Relaxed structures: I4/mmm Ba4Sb2O(001) on P-3m1 La2O3(01-11)

3 cells of Ba4Sb2O(001) on 3 of La2O3(01-11), with [1-10] along [1-213]; the film is strained by +2.5% and −3.3% in the plane and +0.4% along its normal. The learned potential PET-MAD placed the film on the substrate, for up to three pairs of terminations. DFT then relaxed up to 6 Å on each side of the interface, with the rest of the substrate held and the rest of the film rigid, and the same atoms of each slab alone.

The interface (36 Ba, 42 La, 72 O and 18 Sb atoms), relaxed in r2SCAN+rVV10:
168
Lattice="-1.9621 6.9629 0 -11.7723 0 0 0 0 60.48" pbc="T T F"
O -9.812 5.966 7.07
O -5.888 5.966 7.07
O -1.964 5.966 7.07
La -11.777 4.836 7.655
La -7.853 4.836 7.655
La -3.929 4.836 7.655
O -9.805 2.831 8.08
O -5.881 2.831 8.08
O -1.957 2.831 8.08
La -11.774 1.047 8.214
La -7.85 1.047 8.214
La -3.926 1.047 8.214
O -11.772 6.905 8.86
O -7.848 6.905 8.86
O -3.924 6.905 8.86
O -11.771 4.345 9.929
O -7.847 4.345 9.929
O -3.923 4.345 9.929
La -9.811 3.181 10.551
La -5.887 3.181 10.551
La -1.963 3.181 10.551
O -11.774 1.306 10.76
O -7.85 1.306 10.76
O -3.925 1.306 10.76
La -11.772 6.434 11.142
La -7.848 6.434 11.142
La -3.924 6.434 11.142
O -9.808 5.313 11.784
O -5.884 5.313 11.784
O -1.96 5.313 11.784
O -9.81 2.653 12.878
O -5.886 2.653 12.878
O -1.962 2.653 12.878
La -11.772 1.525 13.545
La -7.848 1.525 13.545
La -3.924 1.525 13.545
O -11.772 6.634 13.807
O -7.848 6.634 13.807
O -3.924 6.634 13.807
La -9.81 4.781 14.068
La -5.886 4.781 14.068
La -1.962 4.781 14.068
O -11.772 3.653 14.735
O -7.848 3.653 14.735
O -3.924 3.653 14.735
O -11.772 0.994 15.844
O -7.848 0.994 15.844
O -3.924 0.994 15.844
La -11.772 6.83 16.512
La -7.848 6.83 16.512
La -3.924 6.83 16.512
O -9.81 4.976 16.773
O -5.886 4.976 16.773
O -1.962 4.976 16.773
La -11.772 3.122 17.034
La -7.848 3.122 17.034
La -3.924 3.122 17.034
O -9.81 1.995 17.701
O -5.886 1.995 17.701
O -1.962 1.995 17.701
O -11.772 6.298 18.81
O -7.848 6.298 18.81
O -3.924 6.298 18.81
La -9.81 5.171 19.478
La -5.886 5.171 19.478
La -1.962 5.171 19.478
O -11.772 3.317 19.739
O -7.848 3.317 19.739
O -3.924 3.317 19.739
La -9.81 1.463 20
La -5.886 1.463 20
La -1.962 1.463 20
O -11.772 0.336 20.668
O -7.848 0.336 20.668
O -3.924 0.336 20.668
O -9.832 4.615 21.789
O -5.859 4.645 21.776
O -1.983 4.644 21.791
La -7.847 3.541 22.435
La -11.82 3.515 22.496
La -3.881 3.493 22.498
O -1.961 1.618 22.563
O -9.898 1.659 22.795
O -5.806 1.711 22.809
La -5.848 6.778 22.922
La -9.841 6.738 22.991
La -2.017 6.8 22.992
O -7.817 5.662 23.635
O -11.8 5.627 23.697
O -3.97 5.618 23.699
O -7.973 2.944 24.66
O -3.656 2.903 24.82
O -11.812 3.049 24.843
La -9.841 1.783 25.317
La -5.864 1.946 25.276
O -9.845 6.958 25.416
O -0.137 0.194 25.482
La -1.814 1.986 25.893
O -5.867 4.127 25.896
La -7.88 5.11 25.916
La -3.872 5.13 25.937
La -11.586 5.143 25.999
O -4.347 0.233 26.232
O -9.763 3.725 26.693
O -1.868 4.211 26.793
Ba -4.608 0.476 28.742
Ba -9.455 2.918 29.057
Ba -2.121 4.975 29.225
Sb -1.225 1.507 29.443
Sb -5.758 3.958 29.428
Sb -10.421 6.333 29.419
Ba -10.695 0.475 32.043
Ba -7.086 1.634 31.951
Ba -8.074 5.144 32.032
Ba -3.534 2.743 32.091
O -9.379 2.804 32.128
Ba -11.666 3.944 32.147
O -2.195 5.078 32.117
Ba -4.51 6.244 32.055
O -4.817 0.462 32.358
Sb -1.222 1.622 34.535
Sb -5.8 3.943 34.535
Sb -10.378 6.264 34.535
Ba -4.821 0.461 35.137
Ba -9.399 2.782 35.137
Ba -2.205 5.103 35.137
Ba -1.225 1.621 38.045
Ba -5.803 3.942 38.045
Ba -10.381 6.263 38.045
Sb -4.822 0.459 38.647
Sb -9.401 2.78 38.647
Sb -2.206 5.101 38.647
Ba -10.708 0.462 41.169
Ba -7.111 1.621 41.169
O -1.225 1.622 41.168
Ba -3.514 2.783 41.169
Ba -11.689 3.942 41.169
O -5.803 3.943 41.168
Ba -8.092 5.104 41.169
O -10.381 6.264 41.168
Ba -4.495 6.263 41.169
Sb -4.819 0.461 43.691
Sb -9.397 2.782 43.691
Sb -2.203 5.103 43.691
Ba -1.224 1.622 44.293
Ba -5.802 3.943 44.293
Ba -10.38 6.264 44.293
Ba -4.822 0.461 47.201
Ba -9.4 2.782 47.201
Ba -2.206 5.103 47.201
Sb -1.225 1.62 47.803
Sb -5.803 3.941 47.803
Sb -10.382 6.262 47.803
Ba -7.112 1.623 50.424
Ba -11.69 3.944 50.424
Ba -4.496 6.265 50.424
Ba -10.707 0.463 50.476
Ba -3.512 2.784 50.476
Ba -8.091 5.105 50.476
O -4.818 0.464 50.818
O -9.396 2.785 50.818
O -2.202 5.106 50.818
Sb -1.223 1.622 52.88
Sb -5.801 3.943 52.88
Sb -10.379 6.264 52.88
Ba -4.819 0.465 53.452
Ba -9.398 2.786 53.452
Ba -2.203 5.107 53.452

The strained slab of I4/mmm Ba4Sb2O(001) alone (36 Ba, 9 O and 18 Sb atoms), relaxed in r2SCAN+rVV10:
63
Lattice="-1.9621 6.9629 0 -11.7723 0 0 0 0 38.4" pbc="T T F"
Ba -4.851 0.485 6.945
Ba -9.429 2.806 6.945
Ba -2.235 5.127 6.945
Sb -1.255 1.645 7.463
Sb -5.833 3.966 7.463
Sb -10.411 6.287 7.463
O -4.851 0.485 9.56
O -9.429 2.806 9.56
O -2.235 5.127 9.56
Ba -10.739 0.484 9.882
Ba -7.142 1.644 9.935
Ba -3.544 2.805 9.882
Ba -11.72 3.965 9.935
Ba -8.122 5.126 9.882
Ba -4.526 6.286 9.935
Sb -1.256 1.643 12.561
Sb -5.834 3.964 12.561
Sb -10.412 6.285 12.561
Ba -4.855 0.482 13.163
Ba -9.433 2.803 13.163
Ba -2.239 5.124 13.163
Ba -1.259 1.642 16.071
Ba -5.837 3.963 16.071
Ba -10.415 6.284 16.071
Sb -4.856 0.48 16.673
Sb -9.434 2.801 16.673
Sb -2.24 5.122 16.673
Ba -10.742 0.482 19.195
Ba -7.144 1.642 19.195
O -1.259 1.643 19.195
Ba -3.548 2.803 19.195
Ba -11.723 3.963 19.195
O -5.837 3.964 19.195
Ba -8.126 5.124 19.195
O -10.415 6.285 19.195
Ba -4.528 6.284 19.195
Sb -4.853 0.482 21.717
Sb -9.431 2.803 21.717
Sb -2.237 5.124 21.717
Ba -1.258 1.643 22.32
Ba -5.836 3.963 22.32
Ba -10.414 6.284 22.32
Ba -4.856 0.482 25.227
Ba -9.434 2.803 25.227
Ba -2.24 5.124 25.227
Sb -1.259 1.641 25.83
Sb -5.837 3.962 25.83
Sb -10.415 6.283 25.83
Ba -10.741 0.484 28.502
Ba -7.146 1.644 28.451
Ba -3.546 2.805 28.502
Ba -11.724 3.965 28.451
Ba -8.124 5.126 28.502
Ba -4.53 6.286 28.451
O -4.852 0.484 28.844
O -9.43 2.805 28.844
O -2.236 5.126 28.844
Sb -1.257 1.643 30.907
Sb -5.835 3.964 30.907
Sb -10.413 6.285 30.907
Ba -4.853 0.486 31.479
Ba -9.431 2.807 31.479
Ba -2.237 5.128 31.479
